Relaxed structures: Fm-3m Al(111) on R-3 ZnGeO3(0001)

3 cells of Al(111) on 1 of ZnGeO3(0001), with [1-21] along [1-210]; the film is strained by +1.9% and +1.9% in the plane and −1.4% along its normal. The learned potential PET-MAD placed the film on the substrate, for up to three pairs of terminations. DFT then relaxed up to 6 Å on each side of the interface, with the rest of the substrate held and the rest of the film rigid, and the same atoms of each slab alone.

The interface (Al18Ge8O24Zn8), relaxed in r2SCAN+rVV10:
58
Lattice="4.9655 0 0 -2.4827 4.3002 0 0 0 44.8" pbc="T T F"
Zn -2.481 4.299 7.257
O 1.858 0.025 7.533
O 4.014 1.595 7.533
O 1.577 2.681 7.536
Ge -0.001 2.866 8.493
Ge 2.482 1.433 8.65
O 0.867 1.595 9.643
O -1.532 2.75 9.644
O 0.666 4.253 9.645
Zn -2.482 4.299 10.464
Zn 0 2.867 11.359
O 1.509 0.121 12.146
O 4.107 1.246 12.146
O 1.833 2.933 12.146
Ge 2.483 1.433 13.055
Ge 0 0 13.352
O 3.342 0.187 14.26
O 0.974 1.313 14.26
O 3.132 2.8 14.26
Zn 0 2.867 15.037
Zn 2.483 1.433 15.965
O -0.65 1.5 16.742
O 1.509 2.988 16.742
O -0.859 4.113 16.742
Ge 0 0 17.651
Ge 0 2.867 17.948
O 0.65 1.367 18.856
O -1.624 3.054 18.856
O 0.974 4.179 18.856
Zn 2.482 1.432 19.603
Zn -2.46 4.26 20.577
O 1.672 2.617 21.328
O -0.632 4.248 21.342
O 4.022 1.526 21.361
Ge 0.061 2.787 22.311
Ge 2.507 1.332 22.485
O 0.909 1.491 23.369
O 0.7 4.172 23.382
O 3.452 2.58 23.618
Zn 4.935 0.017 24.227
Al -1.375 2.387 25.602
Al 1.1 1.128 26.331
Al 0.958 3.925 26.337
Al -0.641 1.194 28.51
Al 1.904 2.619 28.581
Al -0.647 4.02 28.592
Al 2.699 1.177 30.875
Al 0.216 2.611 30.875
Al -2.266 4.044 30.875
Al 1.044 1.177 33.141
Al -1.439 2.611 33.141
Al 1.044 4.044 33.141
Al -0.612 1.183 35.403
Al 1.871 2.617 35.403
Al -0.612 4.05 35.403
Al 2.694 1.187 37.695
Al 0.211 2.62 37.695
Al -2.272 4.054 37.695

The strained slab of Fm-3m Al(111) alone (Al18), relaxed in r2SCAN+rVV10:
18
Lattice="4.9655 0 0 -2.4827 4.3002 0 0 0 25.6" pbc="T T F"
Al 1.016 1.053 7.072
Al 3.499 2.487 7.072
Al 1.016 3.92 7.072
Al 4.338 1.075 9.379
Al 1.856 2.509 9.379
Al -0.627 3.942 9.379
Al 2.684 1.082 11.667
Al 0.202 2.515 11.667
Al 2.684 3.949 11.667
Al 1.029 1.082 13.932
Al 3.512 2.515 13.932
Al 1.029 3.949 13.932
Al -0.627 1.088 16.195
Al 1.856 2.521 16.195
Al -0.627 3.954 16.195
Al 2.679 1.091 18.486
Al 0.196 2.525 18.486
Al 2.679 3.958 18.486
